Relaxed structures from a DFT study of these cases:
- an In vacancy with added H near the interface of amorphous Al2O3 on amorphous In3GaZn2O8
- an In vacancy near the interface of amorphous Al2O3 on amorphous In3GaZn2O8

They can include metastable forms and reference structures, such as a clean host or a free molecule. Learned potentials proposed many of the starting structures, and made any amorphous part.

A periodic cell (Al52Ga10In29O158Zn20, charge +4, net moment 1 μB), relaxed in r2SCAN:
269
Lattice="11 0 0 0 11 0 0 0 26.1985" pbc="T T T"
In 8.201 3.522 0.233
O 0.341 10.071 0.22
O 7.52 9.441 0.274
In 2.564 3.748 0.679
O 5.542 7.134 0.675
Zn 6.84 0.171 0.807
Zn 3.532 0.344 0.781
O 5.923 3.153 1.133
Ga 5.715 5.249 1.087
In 3.465 7.457 1.138
In 9.399 9.149 1.099
O 9.283 4.987 1.204
O 1.315 7.73 1.199
O 3.841 5.213 1.468
In 0.141 6 1.476
Zn 0.134 2.362 1.658
O 9.227 2.513 1.759
O 3.245 9.684 1.755
O 3.254 2.03 1.946
Zn 1.307 9.734 1.981
O 1.041 3.963 2.33
O 5.824 0.143 2.444
O 9.432 7.46 2.374
O 8.868 10.694 2.481
O 0.832 0.775 2.674
In 5.288 2.152 2.825
O 6.515 5.601 2.804
Zn 8.435 5.743 2.807
O 3.938 7.278 3.21
Ga 2.331 1.537 3.533
Zn 4.07 5.205 3.462
Zn 8.849 2.795 3.612
O 0.561 6.491 3.644
O 0.194 9.403 3.625
In 4.245 9.484 3.586
Ga 10.258 0.044 3.661
O 7.137 2.035 3.955
O 9.437 4.54 4.107
Ga 10.186 7.716 4.09
In 7.232 10.739 4.07
O 3.648 0.448 4.296
O 4.687 3.558 4.266
Zn 2.304 7.133 4.332
O 6.121 8.988 4.251
In 0.638 4.432 4.39
O 10.044 1.583 4.647
In 6.342 6.93 4.554
O 2.609 5.293 4.874
O 1.763 2.573 4.958
O 8.504 7.135 4.96
O 2.857 8.797 5.204
O 8.969 10.184 5.314
Zn 1.089 9.505 5.413
In 6.317 2.982 5.66
O 6.821 5.078 5.822
O 10.814 8.065 5.897
Zn 4.41 0.514 6.063
O 6.579 0.577 6.058
In 8.944 5.069 6.112
O 4.979 6.959 6.15
In 3.174 3.87 6.201
In 8.979 1.025 6.363
O 0.099 4.826 6.431
Zn 1.121 1.625 6.58
O 4.565 2.357 6.658
In 8.874 8.435 6.734
O 8.161 3.031 6.787
O 0.978 10.726 6.869
Zn 0.377 6.594 7.135
In 3.81 8.319 7.089
Zn 5.776 5.696 7.352
O 10.469 2.156 7.535
O 4.352 10.315 7.597
O 9.313 6.484 7.682
O 2.12 2.814 7.786
O 7.152 8.777 7.76
O 1.739 7.843 7.894
O 4.187 4.708 8.023
In 6.461 10.78 8.054
O 8.474 0.488 8.345
Ga 0.928 9.558 8.272
In 4.091 2.6 8.725
In 8.078 2.567 8.857
O 10.183 9.24 8.861
O 6.113 1.84 8.97
In 0.463 3.257 9.114
O 6.488 5.89 9.204
O 4.33 7.932 9.18
Zn 8.579 5.675 9.282
In 6.566 8.013 9.63
O 9.414 3.959 9.682
O 1.902 9.727 9.842
O 0.075 1.304 9.943
Zn 2.264 7.624 9.887
O 3.536 1.085 10.02
In 4.488 5.502 9.999
In 4.064 10.039 9.957
O 6.174 10.05 10.1
In 9.441 0.058 10.165
O 1.9 3.972 10.392
O 8.531 7.278 10.44
Ga 10.17 8.132 10.385
Zn 1.728 0.579 10.603
O 0.508 6.957 10.608
O 4.654 3.496 10.688
O 8.11 1.637 10.869
Zn 5.994 1.79 10.925
O 3.128 6.467 11.162
Ga 3.074 2.998 11.587
O 10.007 9.603 11.569
O 6.221 7.26 11.831
In 1.377 5.47 11.9
In 9.182 2.983 11.997
O 3.71 9.895 12.063
O 2.051 1.605 12.198
Zn 8.183 6.462 12.189
O 10.847 4.051 12.415
O 7.965 4.644 12.536
O 5.331 1.473 12.662
O 5.876 8.162 12.735
O 2.972 4.297 12.924
Zn 5.173 10.586 13.007
O 10.043 1.41 13.261
O 8.67 7.82 13.441
Ga 10.007 9.135 13.362
In 2.557 9.115 13.529
Ga 0.889 1.416 13.58
O 0.625 8.301 13.749
Zn 4.083 5.391 13.993
O 0.911 5.669 14.07
O 3.574 7.292 14.067
Ga 5.813 2.382 14.152
O 5.696 4.224 14.183
Al 10.985 4.212 14.163
Al 7.571 4.383 14.247
O 7.679 2.561 14.341
O 1.408 10.845 14.343
In 7.088 8.382 14.647
O 6.227 10.295 14.563
O 0.933 2.852 14.734
O 9.459 10.031 14.874
O 9.434 4.555 14.962
Al 0.714 7.076 15.033
In 9.097 1.168 15.173
O 7.339 5.844 15.36
O 3.061 9.31 15.624
O 5.214 1.628 15.771
O 10.164 7.285 15.897
Al 3.648 7.606 15.927
O 4.061 5.743 16.002
Al 9.013 5.949 16.019
O 5.61 7.669 15.999
Al 1.8 10.487 16.066
Al 6.059 0.07 16.155
O 1.913 6.858 16.27
Al 9.743 9.013 16.337
O 2.932 3.478 16.392
Al 5.794 5.84 16.425
Al 1.238 2.618 16.521
O 8.048 8.56 16.637
O 7.715 0.467 16.674
O 10.355 2.05 16.664
Al 2.388 5.146 16.688
O 2.031 1.06 16.78
Al 4.512 2.881 16.892
O 0.328 9.7 16.867
O 0.578 4.301 17.06
O 5.775 4.149 17.183
Al 9.779 3.54 17.446
O 5.475 9.888 17.353
Al 6.524 8.31 17.509
O 8.891 5.124 17.562
O 8.043 2.86 17.866
O 3.856 7.78 17.869
O 6.635 6.4 17.987
Al 7.261 4.424 18.142
O 2.604 10.248 18.23
Al 7.877 1.185 18.293
O 4.234 1.969 18.36
Al 4.103 9.431 18.363
O 2.51 5.292 18.455
Al 2.562 1.1 18.616
Al 0.854 9.618 18.601
O 1.397 2.507 18.719
Al 2.688 6.964 18.899
Al 1.079 4.326 19.053
O 1.29 7.983 19.126
O 6.468 0.586 19.189
O 10.198 3.465 19.233
O 10.113 9.068 19.172
O 9.302 0.831 19.305
O 6.799 8.563 19.259
Al 10.868 1.796 19.511
O 0.028 5.717 19.543
O 0.746 0.153 19.553
Al 7.195 6.827 19.701
Al 10.636 7.429 19.798
Al 5.061 1.564 19.905
O 7.487 4.746 19.897
Al 9.4 5.008 20.012
O 8.917 6.811 20.068
O 4.522 9.395 20.161
Al 9.457 10.31 20.222
O 3.345 0.924 20.349
Al 6.368 10.019 20.308
O 3.419 6.798 20.495
O 1.82 4.224 20.846
O 5.853 2.881 20.924
O 5.911 6.418 20.886
O 7.965 10.19 21.091
O 0.404 1.863 21.263
Al 6.083 4.673 21.312
Al 4.781 7.784 21.296
Al 0.924 0.155 21.419
O 5.545 0.408 21.408
Al 2.905 5.459 21.493
Al 3.796 10.569 21.451
O 0.141 7.464 21.596
O 2.107 9.845 21.563
O 9.74 4.585 21.712
O 10.422 10.293 21.696
O 6.108 8.796 21.995
Al 1.359 3.045 22.072
O 4.285 4.587 22.192
Al 6.386 1.764 22.257
Al 1.736 8.241 22.429
Al 0.016 5.64 22.572
O 1.731 6.328 22.564
O 3.578 8.158 22.632
O 8.079 2.151 22.744
Al 7.538 9.497 22.654
O 7.118 4.783 22.837
O 2.742 2.368 22.99
Al 8.68 3.886 22.954
O 0.677 4.036 23.337
O 3.933 10.871 23.293
O 0.947 0.384 23.441
Al 10.446 9.98 23.419
Al 4.076 3.417 23.523
O 8.979 8.868 23.451
O 5.53 2.394 23.695
O 6.992 10.933 23.668
Al 2.596 0.824 23.875
O 9.939 5.997 23.861
O 0.731 8.78 23.872
O 4.945 6.326 24.144
Al 8.29 1.141 24.24
Al 6.529 5.735 24.242
Al 4.097 7.8 24.259
Al 5.329 10.687 24.364
Al 9.225 7.408 24.464
O 9.762 0.239 24.572
O 9.3 3.514 24.594
O 7.516 7.104 24.84
O 5.3 9.008 24.867
Al 0.031 3.862 24.966
O 3.95 3.37 25.309
Al 0.461 0.603 25.358
O 2.748 7.95 25.363
O 2.285 0.661 25.559
Al 5.58 2.506 25.608
O 6.584 4.638 25.625
O 7.411 1.716 25.674
Al 0.973 8.385 25.659
O 5.116 0.698 25.82
O 0.315 2.311 25.88
O 10.211 7.793 25.864
Al 6.506 8.165 25.864
O 0.996 4.927 26.004

A periodic cell (Al52Ga10In29O158Zn20, charge +4, net moment 1 μB), relaxed in r2SCAN:
269
Lattice="11 0 0 0 11 0 0 0 26.1985" pbc="T T T"
O 0.347 10.085 0.217
In 8.268 3.521 0.279
O 7.532 9.457 0.267
In 2.57 3.776 0.654
O 5.57 7.123 0.656
Zn 6.858 0.183 0.848
Zn 3.551 0.365 0.78
O 9.246 5.129 1.091
Ga 5.738 5.236 1.078
In 3.494 7.463 1.126
In 9.398 9.152 1.111
O 5.95 3.175 1.161
O 1.34 7.746 1.196
In 0.111 6.045 1.433
O 3.86 5.228 1.45
Zn 0.105 2.442 1.604
O 9.217 2.376 1.737
O 3.272 9.695 1.744
O 3.29 2.061 1.924
Zn 1.337 9.722 1.967
O 1.038 4.008 2.29
O 9.4 7.514 2.427
O 5.827 0.111 2.493
O 8.842 10.64 2.535
O 0.861 0.826 2.569
Zn 8.442 5.75 2.75
In 5.315 2.143 2.825
O 6.513 5.613 2.811
O 3.965 7.301 3.195
Zn 4.135 5.224 3.435
Ga 10.326 0.134 3.512
Ga 2.338 1.565 3.476
Zn 8.866 2.781 3.567
O 0.547 6.541 3.623
O 0.207 9.469 3.619
In 4.288 9.511 3.573
O 7.164 2.011 3.939
O 9.429 4.541 4.057
Ga 10.167 7.758 4.129
In 7.256 10.732 4.166
O 3.566 0.431 4.297
O 4.712 3.559 4.258
In 0.645 4.476 4.335
Zn 2.297 7.166 4.255
O 6.121 8.968 4.325
O 10.054 1.549 4.61
In 6.392 6.917 4.581
O 2.646 5.338 4.82
O 1.79 2.615 4.892
O 8.513 7.152 5.033
O 2.902 8.769 5.205
Zn 1.139 9.534 5.372
O 8.845 10.191 5.552
In 6.353 2.909 5.651
O 6.839 5.042 5.786
O 10.827 8.139 5.898
O 6.378 0.577 6.008
Zn 4.341 0.572 6.057
In 3.205 3.907 6.115
In 8.969 5.056 6.091
O 0.119 4.893 6.338
O 5.086 6.887 6.273
In 9.173 1.06 6.455
Zn 1.218 1.66 6.514
O 4.556 2.442 6.676
O 8.196 2.998 6.756
O 1.075 10.753 6.832
In 8.858 8.451 6.854
Zn 0.405 6.631 7.08
In 3.82 8.271 7.082
O 10.64 2.135 7.445
Zn 5.821 5.516 7.373
O 4.31 10.312 7.568
O 2.138 2.93 7.716
O 9.382 6.493 7.659
O 1.757 7.851 7.887
O 7.119 8.779 7.981
In 6.448 10.812 8.006
O 4.19 4.829 8.179
Ga 0.918 9.552 8.21
O 8.388 0.613 8.358
In 4.029 2.688 8.746
O 10.16 9.26 8.778
O 5.96 1.758 8.93
In 7.791 2.809 8.856
O 6.828 4.885 8.91
In 0.398 3.147 9.091
Zn 8.652 5.666 9.24
O 4.253 8.035 9.202
O 9.451 3.915 9.674
In 3.939 10.189 9.748
O 1.806 9.802 9.808
Zn 2.394 7.584 9.878
In 6.484 8.193 9.893
O 3.309 1.167 9.994
In 9.315 0.11 10.134
O 6.02 10.232 10.208
O 10.865 1.44 10.313
In 4.859 5.364 10.251
Ga 10.193 8.138 10.312
O 1.865 3.8 10.371
O 8.573 7.27 10.359
O 0.613 7.036 10.584
Zn 1.53 0.584 10.651
O 4.679 3.347 10.755
Zn 5.97 1.667 10.923
O 7.974 1.684 10.858
O 3.155 6.273 11.078
O 6.108 6.683 11.213
O 9.938 9.607 11.5
Ga 3.034 2.871 11.57
In 9.279 2.946 11.824
In 1.351 5.39 11.79
O 3.428 9.366 11.796
Zn 7.873 6.383 12.015
O 2.124 1.443 12.311
O 10.908 3.975 12.397
O 8.055 4.576 12.537
O 4.623 8.97 12.577
O 5.266 1.423 12.711
O 2.982 4.311 12.795
Zn 5.394 10.615 13.044
O 8.417 7.86 13.246
O 10.018 1.412 13.3
Ga 9.862 9.088 13.274
Ga 0.856 1.416 13.61
In 2.39 9.217 13.593
O 0.506 8.303 13.706
Zn 4.105 5.34 13.92
O 0.892 5.663 13.992
O 3.526 7.303 13.996
O 5.712 4.212 14.143
Al 10.985 4.193 14.133
Ga 5.8 2.37 14.181
Al 7.611 4.336 14.222
O 7.639 2.531 14.444
O 1.355 10.858 14.45
O 6.355 10.307 14.648
O 0.945 2.861 14.744
In 7.172 8.409 14.738
O 9.386 9.953 14.841
O 9.453 4.518 14.976
Al 0.655 7.051 14.957
In 9.086 1.152 15.189
O 7.348 5.816 15.35
O 3.065 9.32 15.609
O 5.211 1.608 15.809
O 10.124 7.263 15.842
Al 3.663 7.626 15.929
O 4.063 5.771 15.956
Al 9.011 5.901 16.019
O 5.621 7.676 15.965
O 1.915 6.872 16.149
Al 6.097 0.082 16.222
Al 1.827 10.49 16.169
Al 9.752 8.998 16.327
O 2.941 3.493 16.388
Al 5.797 5.824 16.395
Al 1.236 2.633 16.524
O 7.759 0.442 16.733
O 10.362 2.041 16.683
Al 2.401 5.165 16.651
O 8.071 8.54 16.705
O 2.041 1.089 16.813
Al 4.504 2.873 16.911
O 0.312 9.691 16.891
O 0.578 4.312 17.063
O 5.766 4.148 17.176
O 5.479 9.871 17.371
Al 9.774 3.529 17.453
Al 6.521 8.291 17.538
O 8.883 5.114 17.572
O 8.037 2.853 17.886
O 3.845 7.788 17.852
O 6.613 6.405 17.978
Al 7.251 4.413 18.143
O 2.594 10.238 18.185
Al 7.896 1.184 18.337
O 4.23 1.976 18.387
O 2.506 5.326 18.417
Al 4.102 9.434 18.378
Al 2.549 1.11 18.647
Al 0.838 9.62 18.63
O 1.403 2.532 18.74
Al 2.7 6.973 18.915
Al 1.089 4.345 19.038
O 1.296 7.984 19.129
O 6.471 0.576 19.2
O 10.193 3.47 19.238
O 10.127 9.079 19.22
O 9.319 0.838 19.347
O 6.793 8.548 19.284
Al 10.88 1.812 19.528
O 0.033 5.722 19.542
O 0.785 0.174 19.556
Al 7.195 6.808 19.707
Al 10.639 7.429 19.816
Al 5.065 1.556 19.922
O 7.481 4.755 19.892
Al 9.404 5.01 20.01
O 8.921 6.81 20.061
O 4.516 9.39 20.166
Al 6.37 10.007 20.331
Al 9.456 10.318 20.259
O 3.349 0.907 20.36
O 3.439 6.795 20.496
O 1.845 4.239 20.832
O 5.865 2.872 20.933
O 5.917 6.413 20.899
O 7.966 10.191 21.113
O 0.417 1.877 21.273
Al 6.085 4.666 21.324
Al 4.796 7.779 21.309
Al 0.936 0.169 21.446
O 5.546 0.4 21.416
Al 2.923 5.463 21.502
Al 3.802 10.558 21.475
O 0.146 7.459 21.608
O 2.108 9.844 21.567
O 9.738 4.605 21.715
O 10.432 10.31 21.716
O 6.117 8.802 21.999
Al 1.385 3.06 22.064
O 4.299 4.586 22.196
Al 6.402 1.747 22.268
Al 1.744 8.25 22.442
Al 0.026 5.654 22.566
O 1.748 6.343 22.562
O 3.59 8.173 22.631
O 8.095 2.148 22.732
Al 7.542 9.502 22.681
O 7.13 4.781 22.835
Al 8.685 3.877 22.948
O 2.759 2.373 22.987
O 0.7 4.058 23.313
O 3.946 10.876 23.313
O 0.967 0.392 23.441
Al 10.452 9.989 23.439
Al 4.096 3.412 23.527
O 8.988 8.867 23.473
O 5.546 2.389 23.695
O 7.005 10.954 23.672
Al 2.611 0.837 23.885
O 9.989 5.996 23.89
O 0.738 8.787 23.878
O 4.974 6.348 24.124
Al 8.311 1.172 24.253
Al 6.544 5.722 24.25
Al 4.123 7.819 24.258
Al 5.348 10.716 24.391
Al 9.247 7.399 24.486
O 9.778 0.259 24.578
O 9.312 3.506 24.58
O 7.538 7.089 24.848
Al 0.036 3.915 24.939
O 5.329 9.024 24.866
O 3.974 3.385 25.307
Al 0.474 0.629 25.366
O 2.77 7.969 25.357
O 2.296 0.669 25.566
Al 5.633 2.557 25.615
O 6.584 4.581 25.599
O 7.427 1.74 25.681
Al 0.993 8.404 25.662
O 5.145 0.728 25.845
O 0.354 2.356 25.839
O 10.232 7.799 25.884
Al 6.531 8.169 25.86
O 1.014 4.967 25.978

A periodic cell (Al52Ga10In29O158Zn20, net moment 1 μB), relaxed in r2SCAN:
269
Lattice="11 0 0 0 11 0 0 0 26.1985" pbc="T T T"
O 7.53 9.469 0.249
O 0.327 10.06 0.217
In 8.233 3.515 0.405
In 2.545 3.749 0.648
O 5.535 7.152 0.62
Zn 6.927 0.227 0.839
Zn 3.581 0.343 0.785
O 9.208 5.188 1.022
Ga 5.722 5.264 1.058
In 3.462 7.456 1.117
In 9.379 9.098 1.101
O 5.961 3.187 1.158
O 1.306 7.72 1.171
O 3.842 5.218 1.421
In 0.079 6.017 1.442
Zn 0.037 2.445 1.634
O 9.17 2.252 1.734
O 3.256 9.676 1.75
O 3.275 2.043 1.918
Zn 1.321 9.707 1.974
O 1.02 4.007 2.284
O 5.83 0.121 2.444
O 9.416 7.496 2.441
O 0.85 0.808 2.56
O 8.826 10.527 2.576
Zn 8.438 5.731 2.732
In 5.318 2.129 2.814
O 6.506 5.633 2.768
O 3.917 7.263 3.178
Zn 4.108 5.192 3.427
Ga 10.31 0.113 3.487
Ga 2.324 1.554 3.485
Zn 8.846 2.741 3.56
O 0.535 6.524 3.645
O 0.219 9.456 3.642
In 4.257 9.468 3.593
O 7.142 1.971 3.968
O 9.419 4.518 4.038
O 4.695 3.535 4.214
Ga 10.152 7.747 4.16
O 6.132 8.923 4.2
In 7.236 10.705 4.18
O 3.53 0.387 4.295
In 0.627 4.448 4.349
Zn 2.282 7.135 4.293
O 10.019 1.496 4.613
In 6.388 6.892 4.597
O 2.64 5.308 4.836
O 1.751 2.597 4.89
O 8.502 7.142 5.053
O 2.921 8.719 5.23
Zn 1.147 9.496 5.394
O 8.785 10.153 5.62
In 6.296 2.882 5.662
O 6.809 5.005 5.713
O 10.804 8.13 5.925
O 6.294 0.488 6.006
Zn 4.266 0.516 6.091
In 8.925 5.026 6.084
In 3.146 3.938 6.221
O 0.082 4.865 6.344
O 5.179 6.995 6.332
In 9.142 1.049 6.481
Zn 1.204 1.589 6.526
O 4.488 2.4 6.631
O 8.147 2.968 6.745
In 8.812 8.434 6.928
O 1.289 10.662 6.872
Zn 0.351 6.608 7.093
In 3.843 8.282 7.145
Zn 5.846 5.514 7.37
O 10.645 1.854 7.571
O 2.104 2.889 7.725
O 9.342 6.465 7.673
O 4.268 10.302 7.654
O 1.75 7.8 7.911
In 6.384 10.764 8.041
O 4.171 4.77 8.13
O 7.161 8.769 8.206
Ga 0.961 9.531 8.257
O 8.317 0.568 8.369
In 3.992 2.638 8.732
O 10.187 9.234 8.798
O 5.931 1.756 8.895
In 7.771 2.797 8.856
O 6.848 4.82 8.924
In 0.369 3.063 9.054
Zn 8.608 5.65 9.28
O 4.204 8.043 9.299
O 9.461 3.886 9.669
Zn 2.387 7.46 9.826
O 1.759 9.747 9.918
O 3.229 1.153 10.003
In 3.879 10.147 9.955
In 9.297 0.08 10.109
In 4.91 5.291 10.17
In 6.556 8.277 10.224
O 5.965 10.332 10.229
Ga 10.22 8.107 10.335
O 10.797 1.44 10.44
O 1.82 3.741 10.372
O 8.617 7.225 10.444
O 0.628 6.98 10.585
Zn 1.465 0.565 10.69
O 4.667 3.292 10.747
Zn 5.959 1.618 10.899
O 7.962 1.659 10.851
O 3.181 6.205 11.027
O 6.14 6.525 11.215
Ga 3.02 2.82 11.546
O 9.935 9.574 11.513
In 9.322 2.892 11.787
In 1.375 5.328 11.784
Zn 7.903 6.316 12.085
O 3.867 9.681 12.098
O 2.108 1.415 12.337
O 10.901 3.962 12.421
O 6.705 8.872 12.445
O 8.074 4.487 12.576
O 5.334 1.293 12.696
O 2.966 4.244 12.796
Zn 5.548 10.391 12.771
O 10.029 1.414 13.341
Ga 9.944 9.023 13.274
O 8.692 7.61 13.434
In 2.519 9.34 13.544
Ga 0.862 1.419 13.643
O 0.642 8.35 13.702
Zn 4.119 5.218 13.917
O 0.88 5.667 13.975
O 3.54 7.226 13.994
O 5.699 4.088 14.142
Al 10.984 4.19 14.148
Ga 5.801 2.231 14.168
Al 7.589 4.243 14.244
O 7.628 2.459 14.51
In 7.12 8.467 14.546
O 1.37 10.872 14.491
O 6.225 10.335 14.651
O 0.961 2.869 14.766
O 9.408 9.932 14.805
Al 0.709 7.069 14.928
O 9.469 4.473 15.034
In 9.1 1.112 15.205
O 7.326 5.723 15.343
O 3.067 9.279 15.611
O 10.186 7.241 15.842
O 5.201 1.594 15.855
O 4.074 5.729 15.945
Al 3.681 7.593 15.929
O 5.625 7.652 15.911
Al 8.995 5.926 15.982
O 1.948 6.842 16.131
Al 6.074 0.062 16.224
Al 1.835 10.462 16.186
Al 9.752 8.96 16.284
O 2.952 3.47 16.409
Al 5.803 5.806 16.38
Al 1.251 2.619 16.54
O 8.069 8.479 16.601
O 7.758 0.392 16.738
O 10.38 2.025 16.697
Al 2.405 5.141 16.661
O 2.037 1.067 16.843
Al 4.51 2.856 16.941
O 0.301 9.672 16.892
O 0.601 4.307 17.048
O 5.755 4.139 17.202
Al 9.788 3.552 17.395
O 5.469 9.838 17.365
Al 6.538 8.277 17.469
O 8.877 5.128 17.551
O 8.046 2.845 17.837
O 6.609 6.405 17.948
O 3.844 7.742 17.861
Al 7.261 4.402 18.124
O 2.597 10.208 18.178
Al 7.895 1.182 18.318
O 4.218 1.97 18.426
O 2.518 5.313 18.424
Al 4.1 9.392 18.37
Al 0.829 9.603 18.635
Al 2.535 1.091 18.674
O 1.419 2.549 18.753
Al 1.081 4.365 19.048
Al 2.695 6.952 18.956
O 1.31 7.987 19.143
O 6.465 0.577 19.177
O 10.193 3.475 19.194
O 6.801 8.551 19.231
O 10.137 9.085 19.247
O 9.319 0.847 19.332
O 0.016 5.748 19.447
O 0.794 0.188 19.528
Al 10.877 1.827 19.504
Al 7.185 6.812 19.675
O 7.473 4.735 19.869
Al 10.642 7.435 19.9
Al 5.061 1.535 19.958
Al 9.412 5.034 19.951
O 8.896 6.81 20.023
O 4.515 9.357 20.151
Al 6.364 9.994 20.299
Al 9.456 10.332 20.255
O 3.33 0.87 20.384
O 3.406 6.783 20.553
O 1.817 4.299 20.879
O 5.905 6.4 20.861
O 5.882 2.837 20.959
O 7.955 10.208 21.08
O 0.427 1.888 21.246
Al 6.104 4.643 21.316
Al 4.801 7.766 21.316
Al 0.94 0.178 21.437
O 5.541 0.369 21.392
O 2.06 9.816 21.545
Al 3.772 10.489 21.488
O 9.797 4.642 21.638
Al 2.908 5.489 21.634
O 0.123 7.434 21.616
O 10.399 10.392 21.723
O 6.146 8.789 21.975
Al 1.34 3.09 22.074
O 4.331 4.575 22.203
Al 6.468 1.687 22.302
Al 1.67 8.149 22.395
Al 0.073 5.759 22.527
O 3.593 8.264 22.595
O 8.134 2.276 22.69
Al 7.53 9.574 22.671
O 7.147 4.848 22.828
O 1.853 6.293 22.798
O 2.73 2.404 22.997
Al 8.774 4.066 22.968
O 0.604 4.034 23.324
O 3.948 10.91 23.302
O 0.979 0.404 23.43
Al 10.434 10.007 23.43
Al 4.104 3.397 23.514
O 8.955 8.904 23.482
O 6.997 0.08 23.581
O 5.551 2.385 23.689
O 9.804 5.896 23.787
Al 2.61 0.852 23.881
O 0.71 8.793 23.868
O 4.963 6.422 24.08
Al 6.513 5.752 24.239
Al 4.098 7.889 24.226
Al 8.492 1.479 24.267
Al 9.211 7.382 24.433
Al 5.375 10.79 24.363
O 9.8 0.318 24.572
O 9.3 3.356 24.599
O 7.51 7.11 24.843
O 5.339 9.084 24.824
Al 0.031 3.849 24.961
O 3.97 3.384 25.298
Al 0.493 0.603 25.38
O 2.772 8.031 25.36
O 2.312 0.62 25.561
Al 5.647 2.577 25.602
O 6.556 4.596 25.58
Al 0.975 8.398 25.638
O 7.425 1.776 25.667
O 5.149 0.756 25.839
O 10.217 7.767 25.823
Al 6.507 8.204 25.835
O 0.413 2.33 25.867
O 0.981 4.948 25.969
